Relaxed surfaces of WAlSi (Fdd2)

Miller indices refer to the conventional cell with roughly a = 4.7 Å, b = 8.7 Å, c = 8.2 Å. A slab's termination, or an adsorbate's site, needn't be the most stable one. Unless it was free, the lattice is the bulk crystal's, which may come from another functional.

A (010) slab (8 Al, 8 Si and 8 W atoms), relaxed in r2SCAN:
24
Lattice="4.7457 0 0 -2.3867 4.1019 0 0 0 30.0255" pbc="T T F"
Si 2.561 1.394 7.223
Al 0.253 2.786 7.191
W 0.283 0.085 7.566
W 2.24 0.018 9.504
Al 2.272 2.687 9.549
Si -0.131 1.471 9.553
Al 3.546 0.607 11.719
Si -1.273 3.402 11.729
W 1.127 2 11.755
Al 1.172 0.608 13.926
W 3.487 2.007 13.917
Si 1.088 3.397 13.919
Si 2.281 1.346 16.107
Al -0.022 2.659 16.099
W 2.294 4.058 16.109
Si -0.08 1.351 18.296
Al 2.353 2.658 18.306
W -0.066 4.051 18.27
Al 3.466 0.637 20.476
W 1.046 2.069 20.521
Si -1.325 3.522 20.472
W -0.91 2.136 22.459
Al 1.447 0.735 22.834
Si 1.367 3.445 22.802

A (111) slab (16 Al, 16 Si and 16 W atoms), relaxed in r2SCAN with the first 20 atoms held:
48
Lattice="4.967 0 0 2.2539 9.2199 0 0 0 29.5914" pbc="T T F"
Si 0.459 1.109 12.011
Si 1.586 5.719 12.011
W 2.943 1.752 12.336
W 4.07 6.362 12.336
W 5.426 3.588 13.265
W 6.553 8.198 13.265
Al 2.943 4.253 13.601
Al 4.07 8.863 13.601
Al 4.299 1.478 14.529
Al 5.426 6.088 14.529
Si 1.816 2.005 14.796
Si 2.943 6.615 14.796
Si 4.299 3.841 15.724
Si 5.426 8.451 15.724
W 1.816 4.484 16.049
W 2.943 9.094 16.049
W 3.172 1.71 16.977
W 4.299 6.32 16.977
Al 0.689 2.375 17.314
Al 1.816 6.985 17.314
Si 4.501 1.299 7.64
Si 3.759 7.696 8.327
Si 2.672 3.175 8.384
W 5.169 3.492 8.677
W 6.247 8.351 8.684
W 1.572 0.881 9.55
W 2.736 5.468 9.566
Al 5.215 6.097 9.715
Al 4.032 1.534 10.015
Al 1.597 3.365 10.824
Al 2.705 7.966 10.797
Si 4.08 3.912 11.075
Si 5.184 8.469 11.067
Al 3.162 4.201 18.243
Al 4.292 8.808 18.263
Si 4.524 0.152 18.515
Si 5.638 4.75 18.478
Si 2.11 1.964 19.426
Si 3.192 6.575 19.473
W 4.577 2.626 19.776
W 5.675 7.179 19.787
W 1.945 4.43 20.57
W 3.152 9.072 20.652
Al 3.418 0.499 21.149
Al 4.444 5.046 21.202
Al 1.353 2.233 21.873
Al 2.081 6.759 22.015
Si 4.584 7.593 22.205

A (113) slab (10 Al, 10 Si and 10 W atoms), relaxed in r2SCAN with the first 10 atoms held:
30
Lattice="4.967 0 0 -1.5861 7.4748 0 0 0 24.551" pbc="T T F"
Al 2.483 4.939 10.312
W -1.357 7.397 10.262
Si 3.84 3.527 11.95
W 2.713 1.055 11.979
Al 0 6.071 12.029
Si 2.483 6.396 12.522
Al 0.23 1.465 12.601
W 1.357 3.924 12.552
Si 1.586 0.053 14.24
W 3.84 5.056 14.269
Al 1.187 5.598 7.441
Si 0.064 2.921 7.492
Al 1.569 0.845 7.748
W 4.044 0.499 7.805
Si 3.61 5.75 7.93
W 2.539 3.375 8.058
W 0.022 4.534 9.7
Si 1.104 7.006 9.739
Al 3.859 2.12 9.84
Si 1.386 2.397 10.193
Al 2.671 2.601 14.353
Si 0.174 2.913 14.737
W 4.064 0.437 14.842
Al 1.383 5.441 14.871
W 1.456 1.629 16.436
Si 2.639 3.982 16.73
Al -1.317 6.574 16.781
W 0.153 4.371 16.859
Si 1.108 6.938 17.022
Al 3.964 1.853 17.265

A (110) slab (10 Al, 10 Si and 10 W atoms), relaxed in r2SCAN:
30
Lattice="4.967 0 0 0 8.2278 0 0 0 23.0611" pbc="T T F"
Al 4.748 0.789 7.172
Al 2.043 2.511 7.216
Si 4.685 3.681 7.32
Si 2.086 5.579 7.353
W 4.605 6.286 7.441
W 2.288 8.121 7.53
Si 1.063 1.278 9.422
W 3.551 2.101 9.374
W 1.148 4.022 9.429
Al 3.6 4.89 9.413
Al 1.101 6.866 9.475
Si 3.599 7.502 9.513
Al 2.483 0.793 11.531
Al 0 2.742 11.531
Si 2.483 3.425 11.531
Si 0 5.379 11.531
W 2.483 6.153 11.531
W 0 8.215 11.531
Si 1.368 7.502 13.549
Si 3.904 1.278 13.639
W 3.819 4.022 13.632
Al 1.367 4.89 13.649
Al 3.866 6.866 13.586
W 1.416 2.101 13.687
W 2.679 8.121 15.531
W 0.362 6.286 15.62
Si 0.282 3.681 15.742
Si 2.881 5.579 15.708
Al 2.924 2.511 15.845
Al 0.219 0.789 15.889

A (011) slab (10 Al, 10 Si and 10 W atoms), relaxed in r2SCAN with the first 10 atoms held:
30
Lattice="4.7319 0 0 0 5.9998 0 0 0 28.6454" pbc="T T F"
Si 0 2.621 12.292
Si 3.549 5.621 12.292
Al 2.366 1.616 13.359
Al 1.183 4.616 13.359
W 0 0.716 14.314
W 3.549 3.716 14.314
Si 1.183 2.8 15.286
Si 2.366 5.8 15.286
Al 3.549 1.795 16.354
Al 0 4.795 16.354
Al 2.325 1.251 7.363
Al 1.224 4.251 7.363
W 4.727 0.35 8.43
W 3.554 3.35 8.43
Si 1.179 2.462 9.231
Si 2.37 5.461 9.231
Al 3.528 1.437 10.376
Al 0.02 4.436 10.376
W 1.176 0.54 11.314
W 2.373 3.54 11.314
W 1.177 0.901 17.302
W 2.372 3.901 17.302
Si 0.013 2.971 18.298
Si 3.536 5.971 18.298
Al 2.374 1.993 19.343
Al 1.174 4.993 19.343
W 4.73 1.089 20.262
W 3.551 4.089 20.262
Si 2.422 0.197 21.085
Si 1.127 3.197 21.085
